Relaxed point defects in HfTi4C4N (R-3m)

Each is one defect in a periodic cell, named by the atoms that it adds and removes. Nearby atoms may have rearranged, and its site needn't be the most stable one. Unless it was free, the lattice is the bulk crystal's, which may come from another functional.

Cu in place of one Hf atom (C36CuHf8N9Ti36, net moment 1.3 μB), relaxed in r2SCAN:
90
Lattice="4.6477 8.05 0 -9.2953 0 0 -15.4922 -7.1555 12.6113" pbc="T T T"
Hf -6.238 0 0
Hf -3.057 0 0
Cu 0 0 0
Hf -1.529 2.648 0
Hf 1.529 2.648 0
Hf -3.119 5.402 0
Hf 0 5.367 0.002
Hf 3.119 5.402 0
C -7.75 0.892 1.409
C -4.648 0.89 1.376
C -1.549 0.894 1.412
C -6.2 3.58 1.376
C -3.095 3.58 1.376
C 0.001 3.565 1.376
C -4.648 6.266 1.409
C -1.561 6.268 1.377
C 1.561 6.267 1.376
Ti -10.827 -0.885 2.585
Ti -7.762 -0.885 2.586
Ti -4.648 -0.891 2.591
Ti -9.295 1.769 2.585
Ti -6.199 1.787 2.588
Ti -3.095 1.787 2.587
Ti -7.742 4.47 2.59
Ti -4.647 4.475 2.588
Ti -1.553 4.471 2.591
C -12.396 0.001 3.882
C -9.295 0 3.873
C -6.194 0.001 3.881
C -10.846 2.685 3.882
C -7.744 2.686 3.882
C -4.649 2.684 3.874
C -9.295 5.367 3.874
C -6.198 5.364 3.882
C -3.098 5.364 3.881
Ti -12.391 -1.786 5.048
Ti -9.296 3.574 5.048
Ti -9.295 -1.791 5.056
Ti -6.198 -1.788 5.051
Ti -10.846 0.896 5.055
Ti -7.745 0.895 5.056
Ti -4.647 0.891 5.057
Ti -6.2 3.58 5.059
Ti -3.095 3.578 5.057
N -15.493 -3.577 6.304
N -12.394 -3.578 6.306
N -9.295 -3.578 6.307
N -13.944 -0.894 6.304
N -10.844 -0.894 6.306
N -7.745 -0.895 6.304
N -12.395 1.789 6.308
N -9.295 1.789 6.306
N -6.196 1.789 6.307
Ti -17.045 -2.684 7.554
Ti -13.939 -2.685 7.552
Ti -10.844 -2.68 7.563
Ti -15.493 0.003 7.554
Ti -12.395 -0.001 7.556
Ti -9.293 -0.001 7.557
Ti -13.942 2.683 7.56
Ti -10.844 2.685 7.556
Ti -7.749 2.681 7.563
C -17.042 -4.469 8.731
C -13.942 -4.469 8.729
C -10.844 -4.472 8.737
C -15.491 -1.789 8.737
C -12.396 -1.791 8.729
C -9.293 -1.791 8.729
C -13.946 0.893 8.731
C -10.845 0.895 8.738
C -7.743 0.894 8.729
Ti -18.587 -3.576 10.02
Ti -15.493 -3.581 10.023
Ti -12.398 -3.576 10.021
Ti -17.045 -0.892 10.024
Ti -13.941 -0.892 10.023
Ti -10.845 -0.875 10.026
Ti -15.492 1.785 10.02
Ti -12.378 1.78 10.025
Ti -9.313 1.779 10.026
C -21.7 -5.373 11.235
C -18.579 -5.373 11.234
C -15.492 -5.372 11.202
C -20.14 -2.671 11.235
C -17.045 -2.686 11.235
C -13.939 -2.685 11.235
C -18.591 0 11.2
C -15.492 0.004 11.235
C -12.389 0.002 11.202
Hf -20.14 -4.472 12.61

Cu in place of one Ti atom (C36CuHf9N9Ti35), relaxed in r2SCAN:
90
Lattice="4.6477 8.05 0 -9.2953 0 0 -15.4922 -7.1555 12.6113" pbc="T T T"
Hf -0.001 0 0
Hf -4.65 2.685 0
Hf -1.547 2.684 0
Hf 1.55 8.048 0
C -7.747 0.894 1.381
C -4.648 0.895 1.376
C -1.548 0.894 1.382
C -6.196 3.577 1.378
C -3.099 3.578 1.376
C 0 3.577 1.377
C -4.648 6.262 1.381
C -1.55 6.262 1.375
C 1.55 6.261 1.377
Ti -10.843 -0.896 2.598
Ti -7.745 -0.895 2.596
Ti -4.648 -0.894 2.587
Ti -9.293 1.788 2.598
Ti -6.2 1.788 2.6
Ti -3.097 1.788 2.599
Ti -7.744 4.471 2.588
Ti -4.648 4.475 2.6
Ti -1.55 4.472 2.587
C -9.296 5.367 3.846
C -12.396 0.005 3.87
C -9.295 0 3.886
C -6.195 0.005 3.869
C -10.849 2.683 3.87
C -7.741 2.682 3.869
C -4.647 2.683 3.881
C -6.194 5.363 3.869
C -3.101 5.362 3.869
Ti -12.395 -1.789 5.045
Ti -6.196 -1.789 5.045
Ti -9.296 3.579 5.045
Ti -9.293 -1.762 5.09
Ti -10.822 0.881 5.088
Ti -7.769 0.879 5.09
Ti -4.647 0.884 5.052
Ti -6.204 3.582 5.053
Ti -3.089 3.583 5.052
N -10.922 -0.939 6.218
N -7.67 -0.939 6.216
N -9.295 1.878 6.218
N -9.296 -3.568 6.309
N -13.942 -0.903 6.289
N -12.385 1.784 6.309
N -6.205 1.784 6.309
N -10.837 4.476 6.289
N -7.754 4.477 6.289
Ti -13.944 -2.683 7.535
Ti -17.065 -2.667 7.557
Ti -10.822 -2.668 7.556
Ti -15.518 0.013 7.557
Ti -12.369 0.012 7.555
Ti -13.943 2.683 7.562
Ti -10.842 2.656 7.555
Ti -7.749 2.656 7.556
Cu -9.297 0.001 7.985
C -17.038 -4.47 8.723
C -13.943 -4.479 8.727
C -10.848 -4.47 8.723
C -15.498 -1.785 8.726
C -12.388 -1.786 8.727
C -13.943 0.891 8.723
C -9.295 -1.862 8.756
C -10.908 0.931 8.759
C -7.683 0.931 8.756
Ti -18.591 -3.575 10.017
Ti -15.493 -3.578 10.009
Ti -12.394 -3.578 10.008
Ti -17.04 -0.896 10.005
Ti -13.943 -0.893 10.009
Ti -10.848 -0.894 10.004
Ti -15.494 1.788 10.017
Ti -12.392 1.788 10.017
Ti -9.297 1.792 10.004
C -21.688 -5.363 11.232
C -18.591 -5.367 11.235
C -15.492 -5.362 11.233
C -20.143 -2.686 11.232
C -17.038 -2.686 11.231
C -13.943 -2.683 11.223
C -18.591 0 11.216
C -15.488 -0.002 11.231
C -12.398 -0.002 11.233
Hf -13.943 -4.473 12.606
Hf -18.592 -1.789 12.608
Hf -15.492 -1.789 12.604
Hf -12.393 -1.789 12.606
Hf -17.042 0.895 12.608

Cu in place of one C atom (C35CuHf9N9Ti36), relaxed in r2SCAN:
90
Lattice="4.6477 8.05 0 -9.2953 0 0 -15.4922 -7.1555 12.6113" pbc="T T T"
Hf -9.296 0 0.02
Hf -4.647 2.683 0.001
C -7.745 0.895 1.385
C -4.647 0.898 1.374
C -1.551 0.896 1.385
C -6.193 3.576 1.373
C -3.101 3.575 1.374
C 0 3.589 1.362
C -4.648 6.259 1.385
C -1.54 6.256 1.362
C 1.54 6.256 1.362
Ti -10.982 -0.974 2.506
Ti -7.608 -0.974 2.507
Ti -9.295 1.948 2.506
Ti -4.647 -0.885 2.603
Ti -6.202 1.786 2.587
Ti -3.093 1.786 2.583
Ti -7.739 4.468 2.604
Ti -4.648 4.478 2.587
Ti -1.557 4.467 2.603
C -12.398 -0.005 3.88
Cu -9.296 0 3.853
C -6.192 -0.004 3.879
C -10.843 2.689 3.88
C -7.748 2.689 3.879
C -4.648 2.683 3.873
C -9.294 5.366 3.886
C -6.202 5.366 3.879
C -3.093 5.365 3.879
Ti -4.648 0.894 5.044
Ti -6.198 3.578 5.043
Ti -3.098 3.578 5.044
Ti -12.392 -1.789 5.054
Ti -6.198 -1.788 5.056
Ti -9.294 3.576 5.054
Ti -9.296 -1.969 5.19
Ti -11 0.984 5.191
Ti -7.59 0.985 5.19
N -15.484 -3.572 6.317
N -12.401 -3.573 6.317
N -13.944 -0.904 6.317
N -10.848 -0.897 6.318
N -7.742 -0.897 6.316
N -12.407 1.797 6.313
N -9.295 1.793 6.318
N -6.183 1.798 6.311
N -4.648 4.456 6.311
Ti -13.943 2.683 7.541
Ti -17.017 -2.678 7.579
Ti -13.944 -2.682 7.556
Ti -10.868 -2.676 7.581
Ti -15.485 -0.024 7.579
Ti -12.401 -0.022 7.579
Ti -9.296 0 7.553
Ti -10.829 2.701 7.579
Ti -7.764 2.7 7.581
C -17.036 -4.469 8.738
C -13.944 -4.469 8.739
C -10.849 -4.47 8.741
C -15.491 -1.79 8.737
C -12.397 -1.79 8.739
C -9.295 -1.787 8.736
C -13.943 0.889 8.738
C -10.844 0.894 8.738
C -7.747 0.893 8.736
Ti -18.593 -3.581 10.003
Ti -15.494 -3.583 10.01
Ti -12.389 -3.581 10.01
Ti -17.049 -0.89 10.013
Ti -13.94 -0.89 10.01
Ti -10.84 -0.887 10.023
Ti -15.49 1.793 10.003
Ti -12.392 1.788 10.011
Ti -9.299 1.781 10.023
C -21.69 -5.368 11.227
C -18.59 -5.367 11.223
C -15.492 -5.37 11.225
C -20.139 -2.681 11.227
C -17.043 -2.683 11.223
C -13.942 -2.684 11.223
C -18.593 0.001 11.222
C -15.493 0.001 11.223
C -12.39 0.001 11.225
Hf -17.051 -4.468 12.585
Hf -13.934 -4.468 12.585
Hf -18.592 -1.8 12.586
Hf -15.492 -1.789 12.573
Hf -12.393 -1.799 12.585
Hf -17.032 0.901 12.586
Hf -13.951 0.901 12.585

Cu in place of one N atom (C36CuHf9N8Ti36), relaxed in r2SCAN:
90
Lattice="4.6477 8.05 0 -9.2953 0 0 -15.4922 -7.1555 12.6113" pbc="T T T"
Hf -9.291 -0.002 0.004
Hf -7.745 2.682 0.006
Hf -4.648 2.683 0
Hf -6.196 5.367 0.006
Hf -3.096 5.371 0
Hf -1.552 8.045 0
C -7.746 0.894 1.381
C -4.649 0.893 1.379
C -1.547 0.893 1.379
C -6.194 3.576 1.378
C -3.098 3.58 1.379
C -0.004 3.576 1.38
C -4.647 6.261 1.381
C -1.549 6.261 1.378
C 1.549 6.265 1.38
Ti -10.854 -0.883 2.573
Ti -7.746 -0.895 2.624
Ti -4.638 -0.885 2.572
Ti -9.31 1.792 2.573
Ti -6.184 1.789 2.573
Ti -3.097 1.788 2.588
Ti -7.746 4.472 2.586
Ti -4.641 4.46 2.573
Ti -1.553 4.459 2.572
C -12.393 0.009 3.869
C -9.299 0.002 3.885
C -6.193 0.002 3.883
C -10.852 2.678 3.869
C -7.745 2.708 3.858
C -4.64 2.679 3.87
C -9.275 5.355 3.856
C -6.217 5.354 3.858
C -3.098 5.362 3.883
Ti -9.445 -1.876 4.983
Ti -6.046 -1.876 4.983
Ti -10.842 0.893 5.031
Ti -4.649 0.894 5.031
Ti -7.746 1.067 4.983
Ti -3.098 3.579 5.031
Ti -12.392 -1.774 5.072
Ti -9.307 3.569 5.072
Ti -6.184 3.571 5.071
N -12.393 -3.578 6.313
N -13.919 -0.894 6.305
N -10.868 -0.894 6.306
Cu -7.746 -0.894 6.306
N -12.394 1.789 6.298
N -9.307 1.809 6.306
N -6.185 1.809 6.306
N -10.833 4.452 6.305
N -4.659 4.452 6.306
Ti -12.395 -0.014 7.539
Ti -13.955 2.691 7.54
Ti -10.833 2.692 7.539
Ti -17.042 -2.856 7.628
Ti -13.945 -2.682 7.581
Ti -10.844 -2.683 7.58
Ti -15.343 0.087 7.628
Ti -9.446 0.087 7.628
Ti -7.746 2.682 7.58
C -13.936 -4.467 8.742
C -10.852 -4.468 8.741
C -15.489 -1.791 8.727
C -12.394 -1.798 8.742
C -9.299 -1.791 8.729
C -7.746 0.899 8.729
C -17.042 -4.496 8.754
C -13.922 0.907 8.754
C -10.865 0.906 8.755
Ti -18.604 -3.578 10.038
Ti -15.478 -3.58 10.038
Ti -12.395 -3.577 10.024
Ti -17.042 -0.894 9.987
Ti -13.933 -0.906 10.038
Ti -10.854 -0.904 10.039
Ti -15.499 1.801 10.038
Ti -12.394 1.789 10.026
Ti -9.291 1.802 10.039
C -21.689 -5.369 11.232
C -18.593 -5.365 11.233
C -15.489 -5.365 11.232
C -20.138 -2.682 11.232
C -17.042 -2.683 11.23
C -13.945 -2.682 11.232
C -18.591 0 11.233
C -15.493 0 11.23
C -12.393 -0.004 11.232
Hf -17.042 -4.471 12.605
Hf -15.497 -1.786 12.607
Hf -13.944 0.894 12.605
